Relaxed structures: I4/mmm Ca4As2O(101) on P-3m1 Mg3Sb2(01-11)

1 cell of Ca4As2O(101) on 1 of Mg3Sb2(01-11), with [010] along [2-1-10]; the film is strained by +2.6% and +0.6% in the plane and −0.5% along its normal. The learned potential PET-MAD placed the film on the substrate, for up to three pairs of terminations. DFT then relaxed up to 6 Å on each side of the interface, with the rest of the substrate held and the rest of the film rigid, and the same atoms of each slab alone.

The interface (12 As, 24 Ca, 21 Mg, 6 O and 14 Sb atoms), relaxed in r2SCAN+rVV10:
77
Lattice="4.5591 0 0 2.2795 8.2143 0 0 0 64" pbc="T T F"
Sb 2.275 5.274 7.276
Mg 4.553 5.576 8.754
Mg 2.273 7.616 8.872
Mg 2.277 3.302 9.327
Sb 2.272 0.431 10.161
Sb 4.556 3.896 11.069
Mg 4.561 6.615 12.178
Mg 4.572 1.242 12.376
Mg 2.278 4.254 12.622
Sb 2.28 6.788 13.908
Sb 2.28 2.078 14.328
Mg 2.28 4.641 15.733
Mg 4.559 7.591 15.849
Mg 4.559 2.327 15.966
Sb 4.559 4.89 17.37
Sb 4.559 0.18 17.791
Mg 4.559 2.743 19.195
Mg 2.28 5.693 19.312
Mg 2.28 0.429 19.428
Sb 2.28 2.992 20.833
Sb 4.559 6.496 21.253
Mg 2.28 0.845 22.658
Mg 4.559 3.796 22.774
Mg 2.28 6.746 22.89
Sb 4.559 1.094 24.295
Sb 2.28 4.599 24.715
Mg 2.282 7.119 25.982
Mg 2.268 1.954 26.171
Mg 4.561 4.763 26.552
Sb 4.562 7.576 27.488
Sb 4.572 3.179 28.896
Mg 4.56 0.323 28.998
Mg 4.565 5.95 29.879
Mg 2.288 3.734 30.861
Sb 2.284 6.813 31.174
O 2.287 2.182 32.03
Ca 4.566 1.794 32.142
Ca 4.564 7.337 33.385
As 4.564 4.542 33.917
Ca 2.285 2.702 34.26
As 4.564 0.455 34.956
Ca 2.286 5.71 35.856
O 2.285 3.118 36.542
Ca 4.564 3.112 36.524
Ca 2.284 0.605 37.275
As 4.566 5.907 38.073
Ca 2.285 3.836 38.679
As 4.563 1.764 39.288
Ca 2.288 7.064 40.088
O 2.285 4.491 40.841
Ca 4.564 4.492 40.84
Ca 2.284 1.92 41.596
As 4.566 7.222 42.394
Ca 2.285 5.151 43.001
As 4.563 3.08 43.61
Ca 4.568 0.165 44.409
O 2.285 5.806 45.162
Ca 4.564 5.807 45.162
Ca 2.284 3.235 45.917
As 2.287 0.323 46.715
Ca 2.285 6.466 47.322
As 4.563 4.395 47.931
Ca 4.568 1.48 48.73
O 2.285 7.121 49.483
Ca 4.564 7.122 49.483
Ca 2.284 4.55 50.239
As 2.287 1.638 51.036
Ca 2.285 7.781 51.643
As 4.563 5.672 52.185
Ca 4.57 2.699 53.065
Ca 2.286 0.217 53.794
O 4.565 0.284 53.821
Ca 2.284 5.811 54.379
As 2.279 2.861 55.434
Ca 4.567 0.529 56.128
As 4.564 6.878 56.237
Ca 4.558 4.184 56.732

The strained slab of I4/mmm Ca4As2O(101) alone (12 As, 24 Ca and 6 O atoms), relaxed in r2SCAN+rVV10:
42
Lattice="4.5591 0 0 2.2795 8.2143 0 0 0 38.4" pbc="T T F"
Ca 4.566 1.994 6.963
O 2.286 1.458 7.069
Ca 4.566 7.683 8.149
As 4.567 4.68 8.572
Ca 2.288 2.795 8.979
As 4.566 0.531 9.723
Ca 2.288 5.805 10.538
O 2.288 3.203 11.24
Ca 4.567 3.234 11.232
Ca 2.287 0.687 11.987
As 4.569 5.989 12.785
Ca 2.288 3.918 13.391
As 4.566 1.847 14
Ca 2.291 7.146 14.8
O 2.288 4.573 15.553
Ca 4.567 4.574 15.552
Ca 2.287 2.002 16.308
As 4.569 7.304 17.106
Ca 2.288 5.233 17.712
As 4.566 3.162 18.322
Ca 4.571 0.247 19.121
O 2.288 5.888 19.874
Ca 4.567 5.889 19.874
Ca 2.287 3.317 20.63
As 2.29 0.405 21.427
Ca 2.288 6.548 22.034
As 4.566 4.477 22.643
Ca 4.571 1.562 23.442
O 2.288 7.203 24.195
Ca 4.567 7.204 24.195
Ca 2.287 4.633 24.951
As 2.29 1.72 25.748
Ca 2.288 7.863 26.355
As 4.566 5.754 26.897
Ca 4.573 2.781 27.777
Ca 2.29 0.299 28.506
O 4.568 0.366 28.533
Ca 2.287 5.893 29.09
As 2.282 2.943 30.146
Ca 4.57 0.611 30.84
As 4.567 6.96 30.948
Ca 4.561 4.266 31.444

The interface (12 As, 24 Ca, 21 Mg, 6 O and 14 Sb atoms), relaxed in r2SCAN+rVV10:
77
Lattice="4.5591 0 0 2.2795 8.2143 0 0 0 64" pbc="T T F"
Sb 2.275 5.274 7.009
Mg 4.553 5.576 8.487
Mg 2.273 7.616 8.605
Mg 2.277 3.302 9.06
Sb 2.272 0.431 9.895
Sb 4.556 3.896 10.802
Mg 4.561 6.615 11.911
Mg 4.572 1.242 12.11
Mg 2.278 4.254 12.355
Sb 2.28 6.788 13.642
Sb 2.28 2.078 14.062
Mg 2.28 4.641 15.466
Mg 4.559 7.591 15.583
Mg 4.559 2.327 15.699
Sb 4.559 4.89 17.104
Sb 4.559 0.18 17.524
Mg 4.559 2.743 18.929
Mg 2.28 5.693 19.045
Mg 2.28 0.429 19.161
Sb 2.28 2.992 20.566
Sb 4.559 6.496 20.986
Mg 2.28 0.845 22.391
Mg 4.559 3.796 22.507
Mg 2.28 6.746 22.623
Sb 4.559 1.094 24.028
Sb 2.28 4.599 24.448
Mg 2.275 7.127 25.704
Mg 2.292 1.957 26.076
Mg 4.56 4.707 26.156
Sb 4.553 7.457 27.249
Sb 4.509 2.837 28.326
Mg 4.547 0.006 28.854
Mg 4.52 5.567 29.344
Mg 2.233 3.277 30.271
Sb 2.24 6.229 30.826
Ca 4.5 7.992 32.565
As 2.213 2.642 32.8
Ca 4.492 4.636 33.113
As 2.213 6.996 34.3
Ca 4.493 1.677 34.912
O 4.492 4.069 35.356
Ca 2.212 4.28 35.475
Ca 4.492 6.885 36.337
As 2.212 1.568 37.099
Ca 4.492 3.603 37.652
As 2.211 5.674 38.261
Ca 4.495 0.374 39.06
Ca 2.212 2.946 39.813
O 4.492 2.947 39.813
Ca 4.49 5.518 40.569
As 2.214 0.216 41.366
Ca 4.492 2.288 41.973
As 2.211 4.359 42.582
Ca 2.216 7.273 43.382
Ca 2.212 1.631 44.134
O 4.492 1.632 44.135
Ca 4.49 4.203 44.89
As 4.494 7.115 45.688
Ca 4.492 0.973 46.294
As 2.211 3.044 46.903
Ca 2.216 5.958 47.703
Ca 2.212 0.316 48.456
O 4.492 0.317 48.456
Ca 4.49 2.888 49.211
As 4.494 5.8 50.009
Ca 2.212 7.872 50.615
As 2.211 1.729 51.225
Ca 2.216 4.643 52.024
O 2.213 7.131 52.751
Ca 4.492 7.181 52.754
Ca 4.493 1.54 53.481
As 4.492 4.485 54.285
Ca 2.212 6.723 55.002
As 2.208 0.403 55.417
Ca 2.214 3.439 55.885
O 2.208 5.425 56.938
Ca 4.491 6 57.059

The strained slab of I4/mmm Ca4As2O(101) alone (12 As, 24 Ca and 6 O atoms), relaxed in r2SCAN+rVV10:
42
Lattice="4.5591 0 0 2.2795 8.2143 0 0 0 38.4" pbc="T T F"
Ca 2.194 0.031 6.956
As 2.207 2.725 7.441
Ca 4.485 4.588 7.555
As 2.197 6.919 8.251
Ca 4.485 1.647 9.305
Ca 2.206 4.275 9.883
O 4.484 4.344 9.861
Ca 4.486 6.751 10.618
As 2.206 1.508 11.495
Ca 4.485 3.614 12.037
As 2.204 5.685 12.646
Ca 4.489 0.386 13.445
Ca 2.205 2.958 14.198
O 4.485 2.959 14.198
Ca 4.484 5.529 14.954
As 2.207 0.228 15.751
Ca 4.485 2.299 16.358
As 2.204 4.37 16.967
Ca 2.209 7.285 17.767
Ca 2.205 1.642 18.519
O 4.485 1.643 18.519
Ca 4.484 4.214 19.275
As 4.487 7.127 20.073
Ca 4.485 0.984 20.679
As 2.204 3.055 21.288
Ca 2.209 5.97 22.088
Ca 2.205 0.327 22.84
O 4.485 0.328 22.841
Ca 4.484 2.899 23.596
As 4.487 5.812 24.394
Ca 2.205 7.883 25
As 2.204 1.74 25.61
Ca 2.209 4.654 26.409
O 2.206 7.142 27.136
Ca 4.486 7.192 27.139
Ca 4.487 1.551 27.866
As 4.485 4.497 28.67
Ca 2.205 6.734 29.387
As 2.201 0.414 29.802
Ca 2.207 3.45 30.27
O 2.202 5.437 31.323
Ca 4.484 6.012 31.444
